Relaxed surfaces of MnPd7Ge2 (I4/mmm)

Miller indices refer to the conventional cell with roughly a = 4.0 Å, c = 19.8 Å. A slab's termination, or an adsorbate's site, needn't be the most stable one. Unless it was free, the lattice is the bulk crystal's, which may come from another functional.

A (001) slab (8 Ge, 4 Mn and 28 Pd atoms, net moment 0.2 μB), relaxed in r2SCAN with the first 20 atoms held:
40
Lattice="5.6627 0 0 0 5.6627 0 0 0 32.4233" pbc="T T F"
Mn 0 0 12.06
Pd 2.831 0 12.06
Pd 0 2.831 12.06
Mn 2.831 2.831 12.06
Pd 1.416 1.416 13.999
Pd 4.247 1.416 13.999
Pd 1.416 4.247 13.999
Pd 4.247 4.247 13.999
Ge 2.831 0 15.442
Ge 0 2.831 15.442
Pd 1.416 1.416 16.981
Pd 4.247 1.416 16.981
Pd 1.416 4.247 16.981
Pd 4.247 4.247 16.981
Ge 0 0 18.519
Ge 2.831 2.831 18.519
Pd 1.416 1.416 19.962
Pd 4.247 1.416 19.962
Pd 1.416 4.247 19.962
Pd 4.247 4.247 19.962
Pd 4.671 0.992 7.33
Pd 1.84 1.84 7.33
Pd 3.823 3.823 7.33
Pd 0.992 4.671 7.33
Ge 2.831 0 8.62
Ge 0 2.831 8.62
Pd 1.377 1.377 10.144
Pd 4.208 1.454 10.144
Pd 1.454 4.208 10.144
Pd 4.286 4.286 10.144
Pd 0 0 21.89
Mn 2.831 0 21.93
Mn 0 2.831 21.93
Pd 2.831 2.831 21.89
Pd 1.416 1.416 23.841
Pd 4.247 1.416 23.841
Pd 1.416 4.247 23.841
Pd 4.247 4.247 23.841
Ge 0 0 25.226
Ge 2.831 2.831 25.226

A (001) slab (8 Ge, 4 Mn and 28 Pd atoms, net moment 0.3 μB), relaxed in r2SCAN with the first 24 atoms held:
40
Lattice="5.6627 0 0 0 5.6627 0 0 0 33.9618" pbc="T T F"
Pd 1.416 1.416 11.66
Pd 4.247 1.416 11.66
Pd 1.416 4.247 11.66
Pd 4.247 4.247 11.66
Mn 0 0 13.599
Pd 2.831 0 13.599
Pd 0 2.831 13.599
Mn 2.831 2.831 13.599
Pd 1.416 1.416 15.538
Pd 4.247 1.416 15.538
Pd 1.416 4.247 15.538
Pd 4.247 4.247 15.538
Ge 2.831 0 16.981
Ge 0 2.831 16.981
Pd 1.416 1.416 18.519
Pd 4.247 1.416 18.519
Pd 1.416 4.247 18.519
Pd 4.247 4.247 18.519
Ge 0 0 20.058
Ge 2.831 2.831 20.058
Pd 1.416 1.416 21.501
Pd 4.247 1.416 21.501
Pd 1.416 4.247 21.501
Pd 4.247 4.247 21.501
Ge 0 0 7.42
Pd 1.444 1.444 8.709
Pd 4.219 1.444 8.709
Pd 1.444 4.219 8.709
Pd 4.219 4.219 8.709
Ge 2.831 0 10.183
Ge 0 2.831 10.183
Pd 0 0 23.391
Mn 2.831 0 23.462
Mn 0 2.831 23.462
Pd 2.831 2.831 23.475
Pd 1.349 1.349 25.344
Pd 4.314 1.349 25.344
Pd 1.349 4.314 25.344
Pd 4.314 4.314 25.344
Ge 2.831 2.831 26.449

A (103) slab (12 Ge, 6 Mn and 42 Pd atoms), relaxed in r2SCAN:
60
Lattice="4.0042 0 0 0 23.0581 0 0 0 24.5336" pbc="T T F"
Pd 2.002 22.082 7.368
Pd 2.002 19.475 7.931
Pd 0 8.104 8.083
Pd 0 15.735 8.148
Pd 2.002 4.326 8.204
Pd 0 0.611 8.311
Pd 2.002 12.029 8.354
Ge 2.002 17.094 8.548
Ge 0 5.679 8.656
Ge 2.002 1.897 8.791
Ge 0 13.322 8.795
Mn 0 20.993 8.962
Mn 2.002 9.444 9.172
Pd 0 18.292 9.459
Pd 2.002 6.816 9.585
Pd 2.002 14.606 9.62
Pd 0 3.149 9.655
Pd 0 11.044 9.958
Pd 2.002 22.667 9.974
Pd 2.002 19.925 10.626
Pd 0 8.394 10.788
Pd 2.002 17.179 11.059
Pd 0 5.674 11.183
Pd 2.002 2.104 11.379
Pd 0 13.592 11.359
Pd 0 21.594 11.667
Pd 2.002 10.08 11.777
Ge 0 3.405 12.127
Ge 2.002 14.926 12.087
Mn 0 18.889 12.184
Mn 2.002 7.354 12.349
Ge 0 11.318 12.447
Ge 2.002 22.838 12.407
Pd 0 16.164 12.756
Pd 2.002 4.649 12.868
Pd 0 1.081 13.156
Pd 2.002 12.652 13.174
Pd 2.002 20.57 13.351
Pd 0 9.065 13.475
Pd 2.002 17.849 13.746
Pd 0 6.319 13.908
Pd 0 3.577 14.561
Pd 2.002 15.2 14.576
Pd 2.002 0.037 14.879
Pd 0 11.638 14.914
Pd 0 19.427 14.949
Pd 2.002 7.952 15.075
Mn 0 16.799 15.362
Mn 2.002 5.251 15.572
Ge 0 1.288 15.743
Ge 2.002 12.921 15.739
Ge 2.002 20.564 15.878
Ge 0 9.149 15.986
Pd 2.002 2.576 16.223
Pd 0 14.214 16.18
Pd 0 21.917 16.329
Pd 2.002 10.509 16.385
Pd 2.002 18.138 16.451
Pd 0 6.768 16.603
Pd 0 4.161 17.167

A (101) slab (12 Ge, 6 Mn and 42 Pd atoms), relaxed in r2SCAN:
60
Lattice="4.0042 0 0 0 20.085 0 0 0 26.8244" pbc="T T F"
Pd 2.002 18.47 7.244
Mn 0 0.015 7.82
Pd 2.002 1.785 7.954
Pd 2.002 5.027 8.624
Ge 2.002 16.397 8.643
Pd 0 14.974 8.661
Ge 0 6.478 8.761
Pd 0 17.778 9.102
Pd 2.002 7.802 9.221
Pd 2.002 19.696 9.646
Pd 0 9.661 9.663
Pd 0 1.58 9.957
Pd 2.002 11.536 10
Ge 0 12.905 10.032
Ge 2.002 3.007 10.076
Pd 2.002 14.39 10.438
Pd 0 4.469 10.454
Pd 2.002 17.304 11.005
Pd 0 7.359 11.117
Mn 2.002 9.268 11.549
Mn 0 19.285 11.47
Pd 2.002 1.185 11.863
Pd 0 11.179 11.911
Pd 2.002 4.031 12.423
Pd 0 14.029 12.392
Ge 0 5.506 12.717
Ge 2.002 15.51 12.68
Pd 2.002 6.933 13.038
Pd 0 16.947 12.951
Pd 2.002 18.878 13.33
Pd 0 8.854 13.494
Pd 0 0.714 13.789
Pd 2.002 10.785 13.869
Ge 2.002 2.142 14.113
Ge 0 12.222 14.139
Pd 0 3.617 14.409
Pd 2.002 13.702 14.427
Pd 2.002 16.551 14.909
Pd 0 6.463 14.966
Mn 0 18.461 15.273
Mn 2.002 8.449 15.354
Pd 2.002 0.285 15.709
Pd 0 10.431 15.816
Pd 2.002 3.179 16.376
Pd 0 13.342 16.382
Ge 0 4.642 16.759
Ge 2.002 14.826 16.787
Pd 0 16.194 16.821
Pd 2.002 6.069 16.873
Pd 0 8.042 17.177
Pd 2.002 18.066 17.159
Pd 0 19.922 17.603
Pd 2.002 9.96 17.72
Ge 2.002 1.161 18.064
Pd 0 2.61 18.199
Ge 0 11.34 18.179
Pd 2.002 12.763 18.162
Pd 0 5.877 18.876
Mn 2.002 7.642 19.005
Pd 0 9.269 19.579

A (100) slab (12 Ge, 6 Mn and 42 Pd atoms), relaxed in r2SCAN:
60
Lattice="4.0042 0 0 0 19.6818 0 0 0 24.2904" pbc="T T F"
Ge 2.002 3.293 7.05
Ge 2.002 16.388 7.05
Pd 0 1.908 7.241
Pd 0 4.743 7.209
Pd 0 8.048 7.183
Pd 0 11.633 7.183
Pd 0 14.939 7.209
Pd 0 17.774 7.241
Pd 2.002 0 7.299
Mn 2.002 9.841 7.407
Ge 0 6.426 9.027
Ge 0 13.255 9.027
Pd 2.002 4.913 9.12
Pd 2.002 14.769 9.12
Mn 0 0 9.215
Pd 2.002 1.946 9.186
Pd 2.002 7.855 9.178
Pd 2.002 11.827 9.178
Pd 2.002 17.735 9.186
Pd 0 9.841 9.258
Ge 2.002 3.421 11.133
Pd 0 4.927 11.126
Pd 0 7.828 11.135
Pd 0 11.854 11.135
Pd 0 14.755 11.126
Ge 2.002 16.26 11.133
Pd 2.002 0 11.218
Pd 0 1.962 11.171
Mn 2.002 9.841 11.16
Pd 0 17.719 11.171
Mn 0 0 13.129
Pd 2.002 7.879 13.119
Pd 0 9.841 13.072
Pd 2.002 11.803 13.119
Pd 2.002 2.014 13.155
Pd 2.002 4.914 13.166
Ge 0 6.42 13.158
Ge 0 13.262 13.158
Pd 2.002 14.768 13.166
Pd 2.002 17.668 13.155
Pd 2.002 0 15.029
Pd 0 1.986 15.112
Pd 0 7.897 15.104
Mn 2.002 9.841 15.075
Pd 0 11.785 15.104
Pd 0 17.695 15.112
Pd 0 4.928 15.171
Pd 0 14.753 15.171
Ge 2.002 3.414 15.265
Ge 2.002 16.268 15.265
Mn 0 0 16.881
Pd 2.002 7.935 17.05
Pd 0 9.841 16.993
Pd 2.002 11.747 17.05
Pd 2.002 1.788 17.107
Pd 2.002 5.101 17.081
Pd 2.002 14.581 17.081
Pd 2.002 17.894 17.107
Ge 0 6.549 17.239
Ge 0 13.132 17.239

A (102) slab (12 Ge, 6 Mn and 42 Pd atoms), relaxed in r2SCAN with the first 27 atoms held:
60
Lattice="4.0042 0 0 0 21.2487 0 0 0 26.1374" pbc="T T F"
Mn 0 0 10.849
Pd 0 5.312 10.849
Pd 0 10.624 10.849
Pd 0 15.937 10.849
Ge 2.002 17.362 11.429
Pd 2.002 1.796 11.58
Pd 2.002 12.42 11.58
Pd 0 8.074 11.973
Pd 0 18.698 11.973
Ge 0 13.757 12.124
Pd 2.002 4.558 12.703
Mn 2.002 9.87 12.703
Pd 2.002 15.182 12.703
Pd 2.002 20.494 12.703
Ge 0 5.983 13.283
Pd 0 1.041 13.434
Pd 0 11.666 13.434
Pd 2.002 7.319 13.827
Pd 2.002 17.944 13.827
Ge 2.002 2.378 13.978
Pd 0 3.803 14.558
Pd 0 9.115 14.558
Pd 0 14.427 14.558
Mn 0 19.74 14.558
Ge 2.002 15.852 15.138
Pd 2.002 0.287 15.289
Pd 2.002 10.911 15.289
Pd 0 17.585 7.409
Ge 2.002 18.975 7.689
Pd 2.002 13.947 8.024
Pd 0 9.784 8.305
Ge 0 15.283 8.344
Pd 0 20.241 8.332
Pd 2.002 16.662 9.024
Pd 2.002 0.743 9.101
Mn 2.002 11.398 9.097
Pd 2.002 6.182 9.186
Ge 0 7.582 9.457
Pd 0 13.143 9.703
Pd 0 2.576 9.821
Pd 2.002 8.875 10.09
Pd 2.002 19.443 10.13
Ge 2.002 3.915 10.181
Pd 0 6.522 15.643
Pd 0 17.158 15.627
Ge 0 12.236 15.939
Pd 2.002 13.653 16.33
Pd 2.002 18.989 16.318
Pd 2.002 3.08 16.401
Mn 2.002 8.366 16.38
Ge 0 4.456 17.084
Pd 0 10.071 17.09
Pd 0 20.766 17.135
Pd 2.002 5.803 17.428
Pd 2.002 16.502 17.514
Ge 2.002 0.797 17.786
Mn 0 18.253 18.036
Pd 0 2.19 18.063
Pd 0 7.575 18.088
Pd 2.002 19.791 18.874
